Relaxed structures: Ca(111) on CaF2(111) (fluorite structure)

The metal film is strained to fit the substrate, and the learned potential PET-MAD placed it. DFT then relaxed the substrate's upper half and the film's two nearest planes, with the rest of the film rigid.

The strained film alone (28 Ca atoms), relaxed in r2SCAN+rVV10:
28
Lattice="-9.5745 3.3167 0 -7.6596 -6.6334 0 0 0 31.1462" pbc="T T F"
Ca -3.868 -2.283 15.739
Ca -7.709 -2.149 15.738
Ca -5.668 1.114 15.735
Ca -9.56 -5.559 15.766
Ca -15.345 -2.209 15.766
Ca -11.487 -2.212 15.768
Ca -9.561 1.131 15.766
Ca -10.656 -4.236 19.104
Ca -17.184 -3.317 19.092
Ca -13.59 -1.877 19.1
Ca -10.072 -0.524 19.102
Ca -6.984 -2.911 19.17
Ca -3.471 -1.327 19.174
Ca -6.607 0.92 19.184
Ca -6.24 -4.898 22.369
Ca -12.805 -3.95 22.369
Ca -9.249 -2.528 22.369
Ca -5.692 -1.107 22.369
Ca -12.258 -0.159 22.369
Ca -2.136 0.315 22.369
Ca -8.702 1.262 22.369
Ca -8.428 -4.582 25.573
Ca -14.993 -3.634 25.573
Ca -4.872 -3.16 25.573
Ca -11.437 -2.213 25.573
Ca -7.881 -0.791 25.573
Ca -4.325 0.63 25.573
Ca -10.89 1.578 25.573

The substrate's slab alone (21 Ca and 42 F atoms), relaxed in r2SCAN+rVV10:
63
Lattice="-9.5745 3.3167 0 -7.6596 -6.6334 0 0 0 31.1462" pbc="T T F"
F -11.485 -4.422 5.5
F -7.655 -4.422 5.5
F -13.4 -1.105 5.5
F -9.57 -1.105 5.5
F -5.74 -1.105 5.5
F -1.91 -1.105 5.5
F -7.655 2.212 5.5
Ca -9.573 -5.53 6.313
Ca -15.318 -2.213 6.313
Ca -11.488 -2.213 6.313
Ca -7.658 -2.213 6.313
Ca -3.828 -2.213 6.313
Ca -9.573 1.104 6.313
Ca -5.743 1.104 6.313
F -13.402 -3.317 7.116
F -9.572 -3.317 7.116
F -5.742 -3.317 7.116
F -11.487 0 7.116
F -7.657 0 7.116
F -3.827 0 7.116
F -9.572 3.316 7.116
F -9.574 -5.528 8.659
F -15.319 -2.211 8.659
F -11.489 -2.211 8.659
F -7.659 -2.211 8.659
F -3.829 -2.211 8.659
F -9.574 1.105 8.659
F -5.744 1.105 8.659
Ca -13.404 -3.317 9.454
Ca -9.575 -3.317 9.454
Ca -5.745 -3.317 9.454
Ca -11.489 0 9.454
Ca -7.66 0 9.454
Ca -3.83 0 9.454
Ca 0 0 9.454
F -11.489 -4.422 10.252
F -7.66 -4.422 10.252
F -13.404 -1.105 10.252
F -9.575 -1.105 10.252
F -5.745 -1.105 10.252
F -1.915 -1.105 10.252
F -7.66 2.211 10.252
F -13.406 -3.319 11.797
F -9.576 -3.319 11.797
F -5.746 -3.319 11.797
F -11.491 -0.003 11.797
F -7.661 -0.003 11.797
F -3.831 -0.003 11.797
F -0.002 -0.003 11.797
Ca -11.494 -4.424 12.597
Ca -7.664 -4.424 12.597
Ca -13.409 -1.107 12.597
Ca -9.579 -1.107 12.597
Ca -5.749 -1.107 12.597
Ca -1.919 -1.107 12.597
Ca -7.664 2.21 12.597
F -9.578 -5.53 13.413
F -15.323 -2.214 13.413
F -11.493 -2.214 13.413
F -7.663 -2.214 13.413
F -3.833 -2.214 13.413
F -9.578 1.103 13.413
F -5.748 1.103 13.413

The strained film alone (28 Ca atoms), relaxed in r2SCAN+rVV10:
28
Lattice="-9.5745 3.3167 0 -7.6596 -6.6334 0 0 0 31.1462" pbc="T T F"
Ca -8.062 -4.582 15.673
Ca -14.627 -3.634 15.673
Ca -4.505 -3.16 15.673
Ca -11.071 -2.212 15.673
Ca -7.514 -0.791 15.673
Ca -3.958 0.631 15.673
Ca -10.524 1.578 15.673
Ca -10.244 -4.269 18.843
Ca -16.81 -3.322 18.843
Ca -6.688 -2.848 18.843
Ca -13.253 -1.9 18.843
Ca -3.132 -1.426 18.843
Ca -9.697 -0.479 18.843
Ca -6.141 0.943 18.843
Ca -5.869 -4.905 22.08
Ca -12.435 -3.957 22.08
Ca -8.879 -2.536 22.08
Ca -5.322 -1.114 22.08
Ca -11.888 -0.167 22.08
Ca -1.766 0.307 22.08
Ca -8.332 1.255 22.08
Ca -8.058 -4.589 25.283
Ca -14.623 -3.641 25.283
Ca -4.502 -3.167 25.283
Ca -11.067 -2.22 25.283
Ca -7.511 -0.798 25.283
Ca -3.955 0.623 25.283
Ca -10.52 1.571 25.283
